Relaxed structures from a DFT study of a vacancy of O next to interstitial H in HfSiO4 (I41/amd)

They can include metastable forms, forms that only their symmetry keeps from distorting, and reference structures, such as a clean host or a free molecule. Many lattices were held, and may come from another functional. Learned potentials proposed many of the starting structures, and made any amorphous part.

A supercell with the defect (1 H, 16 Hf, 63 O and 16 Si atoms, charge +1), relaxed in r2SCAN:
96
Lattice="-6.5812 -6.5812 -5.9708 -6.5812 6.5812 5.9708 -6.5812 6.5812 -5.9708" pbc="T T T"
O -13.177 0.435 -10.764
Si -13.177 1.646 -9.677
O -14.393 1.646 -8.614
O -11.96 1.646 -8.615
Hf -9.882 1.646 -8.226
O -9.86 -2.863 -7.791
O -9.87 -0.428 -7.807
O -16.451 3.729 -7.797
O -9.87 3.721 -7.807
O -13.165 3.726 -7.131
Si -9.867 -1.641 -6.722
Hf -13.167 1.646 -6.729
Si -16.453 4.943 -6.719
Si -9.867 4.933 -6.722
O -11.094 1.646 -6.303
O -8.661 1.646 -6.296
O -11.081 -1.637 -5.641
O -8.651 -1.645 -5.641
O -17.668 4.931 -5.642
O -15.238 4.949 -5.641
O -11.081 4.929 -5.641
O -8.651 4.939 -5.641
Hf -6.574 -1.633 -5.219
Si -9.882 1.646 -5.23
Hf -13.161 4.949 -5.227
Hf -6.574 4.925 -5.219
O -6.596 -3.725 -4.793
O -13.165 0.424 -4.804
O -6.571 0.433 -4.811
O -13.165 2.868 -4.805
O -6.571 2.86 -4.812
O -13.161 7.016 -4.808
O -16.504 7.018 -4.184
O -9.894 0.448 -4.125
O -9.892 2.846 -4.125
O -9.892 7.013 -4.135
Si -13.193 1.646 -3.763
Hf -9.872 -1.653 -3.733
Si -6.537 1.646 -3.743
Hf -16.45 4.942 -3.737
Hf -9.872 4.946 -3.733
Si -13.172 8.227 -3.726
O -7.795 -1.631 -3.317
O -5.367 -1.639 -3.319
O -14.375 4.934 -3.316
O -11.946 4.928 -3.319
O -7.795 4.923 -3.317
O -5.367 4.931 -3.319
H -11.946 1.647 -2.886
O -7.752 1.647 -2.651
O -5.342 1.647 -2.653
O -14.394 8.227 -2.66
O -14.297 1.646 -2.597
O -11.964 8.228 -2.641
Hf -9.736 1.646 -2.257
Si -6.58 -1.64 -2.238
Hf -3.288 1.646 -2.241
Si -13.159 4.924 -2.239
Si -6.58 4.933 -2.238
Hf -9.886 8.227 -2.223
O -9.878 -0.417 -1.829
O -3.279 -0.426 -1.821
O -9.878 3.709 -1.829
O -9.87 6.144 -1.826
O -6.578 -0.423 -1.161
O -13.122 3.682 -1.182
O -6.578 3.715 -1.161
O -13.169 6.134 -1.155
O -6.583 6.148 -1.161
O -13.17 10.321 -1.155
Hf -13.169 8.227 -0.753
Hf -6.563 1.646 -0.727
Si -9.872 4.93 -0.748
Hf -13.235 1.646 -0.642
O -11.109 1.646 -0.446
O -8.666 1.646 -0.344
O -4.511 1.646 -0.333
O -2.1 1.646 -0.305
O -11.088 8.227 -0.322
O -8.656 8.227 -0.328
O -11.087 4.942 0.329
O -8.657 4.925 0.329
Si -9.92 1.646 0.7
Hf -6.58 4.924 0.743
Si -9.867 8.227 0.75
Si -3.323 1.646 0.766
O -6.58 2.857 1.163
O -9.922 2.856 1.787
O -3.311 2.861 1.835
O -9.847 7.017 1.835
O -9.847 9.437 1.835
Hf -9.869 4.932 2.233
O -7.793 4.939 2.654
O -5.365 4.945 2.652
Si -6.578 4.949 3.732
O -6.541 6.191 4.789

A supercell with the defect (1 H, 16 Hf, 63 O and 16 Si atoms, charge +1), relaxed in HSE06:
96
Lattice="-6.5812 -6.5812 -5.9708 -6.5812 6.5812 5.9708 -6.5812 6.5812 -5.9708" pbc="T T T"
O -13.177 0.438 -10.765
Si -13.177 1.646 -9.676
O -14.39 1.645 -8.611
O -11.962 1.646 -8.612
Hf -9.882 1.646 -8.225
O -9.862 -2.861 -7.794
O -9.871 -0.431 -7.809
O -16.453 3.733 -7.799
O -9.871 3.723 -7.809
O -13.165 3.729 -7.131
Si -9.867 -1.642 -6.721
Hf -13.168 1.646 -6.731
Si -16.453 4.944 -6.719
Si -9.868 4.933 -6.721
O -11.093 1.646 -6.303
O -8.664 1.646 -6.298
O -11.078 -1.637 -5.638
O -8.654 -1.646 -5.639
O -17.665 4.933 -5.64
O -15.241 4.948 -5.639
O -11.078 4.929 -5.638
O -8.655 4.938 -5.639
Hf -6.575 -1.632 -5.219
Si -9.882 1.646 -5.229
Hf -13.162 4.949 -5.228
Hf -6.575 4.924 -5.219
O -6.596 -3.728 -4.794
O -13.173 0.426 -4.811
O -6.57 0.436 -4.814
O -13.173 2.865 -4.812
O -6.57 2.857 -4.814
O -13.16 7.019 -4.809
O -16.5 7.021 -4.181
O -9.889 0.45 -4.121
O -9.89 2.842 -4.121
O -9.891 7.016 -4.133
Si -13.199 1.646 -3.769
Hf -9.872 -1.653 -3.733
Si -6.535 1.646 -3.743
Hf -16.451 4.942 -3.737
Hf -9.872 4.945 -3.733
Si -13.172 8.227 -3.726
O -7.792 -1.63 -3.32
O -5.37 -1.638 -3.322
O -14.373 4.935 -3.318
O -11.95 4.925 -3.321
O -7.793 4.923 -3.319
O -5.37 4.931 -3.322
H -11.949 1.645 -2.901
O -5.343 1.646 -2.651
O -14.39 8.227 -2.657
O -14.296 1.647 -2.597
O -7.746 1.647 -2.648
O -11.967 8.227 -2.638
Hf -9.724 1.646 -2.255
Si -6.58 -1.639 -2.238
Hf -3.29 1.646 -2.242
Si -13.161 4.923 -2.239
Si -6.58 4.932 -2.238
Hf -9.886 8.227 -2.222
O -9.875 -0.419 -1.83
O -3.281 -0.428 -1.823
O -9.875 3.711 -1.83
O -9.871 6.14 -1.828
O -6.578 -0.425 -1.159
O -13.125 3.685 -1.179
O -6.577 3.718 -1.159
O -13.17 6.131 -1.153
O -6.583 6.145 -1.16
O -13.169 10.325 -1.153
Hf -13.17 8.228 -0.754
Hf -6.558 1.646 -0.725
Si -9.872 4.929 -0.748
Hf -13.237 1.647 -0.638
O -11.105 1.647 -0.447
O -8.666 1.647 -0.345
O -4.507 1.647 -0.333
O -2.102 1.646 -0.306
O -11.087 8.228 -0.325
O -8.661 8.227 -0.332
O -11.084 4.94 0.331
O -8.659 4.924 0.331
Si -9.919 1.646 0.701
Hf -6.58 4.925 0.743
Si -9.869 8.227 0.749
Si -3.321 1.646 0.767
O -6.579 2.854 1.162
O -9.92 2.853 1.79
O -3.31 2.858 1.838
O -9.849 7.02 1.836
O -9.849 9.435 1.836
Hf -9.869 4.932 2.233
O -5.368 4.95 2.65
O -7.791 4.939 2.653
Si -6.579 4.952 3.732
O -6.543 6.19 4.792

A supercell with the defect (1 H, 16 Hf, 63 O and 16 Si atoms, charge +1), relaxed in PBEsol:
96
Lattice="-6.5812 -6.5812 -5.9708 -6.5812 6.5812 5.9708 -6.5812 6.5812 -5.9708" pbc="T T T"
O -13.176 0.433 -10.772
Si -13.177 1.646 -9.677
O -14.395 1.646 -8.604
O -11.957 1.646 -8.605
Hf -9.882 1.646 -8.227
O -9.86 -2.865 -7.802
O -9.87 -0.426 -7.817
O -16.45 3.727 -7.806
O -9.87 3.718 -7.817
O -13.166 3.723 -7.122
Si -9.867 -1.641 -6.722
Hf -13.167 1.646 -6.728
Si -16.453 4.944 -6.719
Si -9.867 4.933 -6.722
O -11.097 1.646 -6.314
O -8.659 1.646 -6.307
O -11.083 -1.636 -5.632
O -8.649 -1.646 -5.632
O -17.671 4.931 -5.632
O -15.236 4.949 -5.632
O -11.083 4.928 -5.632
O -8.65 4.938 -5.632
Hf -6.575 -1.634 -5.22
Si -9.882 1.646 -5.232
Hf -13.161 4.95 -5.227
Hf -6.575 4.926 -5.22
O -6.595 -3.721 -4.801
O -13.162 0.422 -4.813
O -6.572 0.431 -4.821
O -13.162 2.871 -4.813
O -6.572 2.862 -4.821
O -13.158 7.014 -4.817
O -16.503 7.016 -4.174
O -9.894 0.445 -4.117
O -9.894 2.847 -4.117
O -9.892 7.011 -4.126
Si -13.19 1.646 -3.761
Hf -9.872 -1.653 -3.734
Si -6.537 1.647 -3.743
Hf -16.451 4.942 -3.737
Hf -9.872 4.945 -3.734
Si -13.17 8.227 -3.726
O -7.798 -1.631 -3.327
O -5.365 -1.638 -3.328
O -14.378 4.936 -3.327
O -11.945 4.928 -3.328
O -7.798 4.923 -3.326
O -5.365 4.931 -3.328
H -11.933 1.646 -2.866
O -14.394 8.227 -2.651
O -14.301 1.646 -2.589
O -7.753 1.647 -2.64
O -5.34 1.646 -2.641
O -11.96 8.227 -2.631
Hf -9.739 1.646 -2.26
Si -6.581 -1.64 -2.238
Hf -3.287 1.646 -2.241
Si -13.161 4.925 -2.239
Si -6.581 4.933 -2.238
Hf -9.886 8.227 -2.223
O -9.882 -0.414 -1.839
O -3.279 -0.424 -1.831
O -9.882 3.707 -1.839
O -9.869 6.146 -1.835
O -6.578 -0.421 -1.152
O -13.122 3.682 -1.172
O -6.578 3.713 -1.151
O -6.584 6.151 -1.15
O -13.171 6.137 -1.145
O -13.171 10.318 -1.146
Hf -13.17 8.228 -0.753
Hf -6.563 1.646 -0.728
Si -9.872 4.93 -0.748
Hf -13.231 1.646 -0.644
O -11.109 1.647 -0.457
O -8.662 1.647 -0.351
O -4.511 1.646 -0.343
O -2.096 1.646 -0.314
O -11.091 8.228 -0.332
O -8.653 8.228 -0.336
O -11.089 4.943 0.338
O -8.654 4.924 0.338
Si -9.919 1.646 0.7
Hf -6.58 4.924 0.744
Si -9.868 8.227 0.75
Si -3.322 1.646 0.766
O -6.577 2.859 1.154
O -9.922 2.858 1.797
O -3.31 2.863 1.845
O -9.847 7.015 1.844
O -9.848 9.44 1.844
Hf -9.87 4.932 2.233
O -7.796 4.939 2.644
O -5.363 4.946 2.643
Si -6.579 4.949 3.732
O -6.54 6.193 4.799

A supercell with the defect (1 H, 16 Hf, 63 O and 16 Si atoms, charge +1), relaxed in RPBE:
96
Lattice="-6.5812 -6.5812 -5.9708 -6.5812 6.5812 5.9708 -6.5812 6.5812 -5.9708" pbc="T T T"
O -13.176 0.429 -10.764
Si -13.179 1.646 -9.678
O -14.399 1.646 -8.614
O -11.955 1.646 -8.616
Hf -9.883 1.646 -8.228
O -9.858 -2.869 -7.792
O -9.868 -0.422 -7.807
O -16.447 3.723 -7.796
O -9.867 3.714 -7.807
O -13.167 3.719 -7.13
Si -9.866 -1.641 -6.723
Hf -13.166 1.646 -6.726
Si -16.453 4.943 -6.719
Si -9.866 4.933 -6.723
O -11.099 1.646 -6.31
O -8.655 1.646 -6.292
O -11.086 -1.638 -5.644
O -8.645 -1.646 -5.642
O -17.673 4.925 -5.642
O -11.086 4.929 -5.644
O -8.645 4.938 -5.642
O -15.232 4.95 -5.643
Hf -6.574 -1.634 -5.219
Si -9.886 1.646 -5.232
Hf -13.16 4.95 -5.227
Hf -6.574 4.926 -5.219
O -6.596 -3.718 -4.793
O -13.144 0.418 -4.794
O -6.573 0.427 -4.81
O -13.144 2.874 -4.794
O -6.573 2.866 -4.81
O -13.162 7.011 -4.808
O -16.508 7.012 -4.186
O -9.909 0.442 -4.127
O -9.909 2.85 -4.127
O -9.892 7.008 -4.137
Si -13.17 1.646 -3.751
Hf -9.872 -1.654 -3.734
Si -6.542 1.646 -3.741
Hf -16.45 4.942 -3.737
Hf -9.872 4.946 -3.734
Si -13.172 8.227 -3.726
O -7.802 -1.63 -3.316
O -5.361 -1.64 -3.317
O -14.38 4.934 -3.316
O -11.94 4.938 -3.319
O -7.802 4.922 -3.316
O -5.361 4.933 -3.317
H -11.934 1.647 -2.862
O -7.765 1.646 -2.653
O -5.34 1.646 -2.652
O -14.399 8.227 -2.66
O -14.297 1.646 -2.598
O -11.957 8.227 -2.641
Hf -9.755 1.646 -2.262
Si -6.581 -1.641 -2.237
Hf -3.286 1.646 -2.242
Si -13.159 4.926 -2.24
Si -6.581 4.934 -2.237
Hf -9.886 8.227 -2.223
O -9.889 -0.412 -1.829
O -3.277 -0.42 -1.821
O -9.89 3.704 -1.829
O -9.865 6.151 -1.825
O -6.579 -0.418 -1.162
O -13.112 3.677 -1.187
O -6.579 3.71 -1.162
O -13.173 6.141 -1.155
O -6.586 6.155 -1.159
O -13.173 10.314 -1.155
Hf -13.17 8.227 -0.752
Hf -6.568 1.646 -0.729
Si -9.872 4.93 -0.749
Hf -13.232 1.646 -0.648
O -11.115 1.647 -0.451
O -8.664 1.647 -0.344
O -4.517 1.647 -0.335
O -2.095 1.646 -0.306
O -11.093 8.227 -0.321
O -8.646 8.228 -0.323
O -11.092 4.948 0.329
O -8.65 4.922 0.328
Si -9.923 1.646 0.698
Hf -6.578 4.924 0.744
Si -3.324 1.646 0.764
Si -9.866 8.227 0.751
O -6.581 2.863 1.163
O -9.927 2.861 1.785
O -3.311 2.866 1.834
O -9.845 7.012 1.835
O -9.845 9.443 1.835
Hf -9.869 4.932 2.233
O -7.799 4.94 2.655
O -5.359 4.937 2.652
Si -6.577 4.948 3.731
O -6.53 6.197 4.784
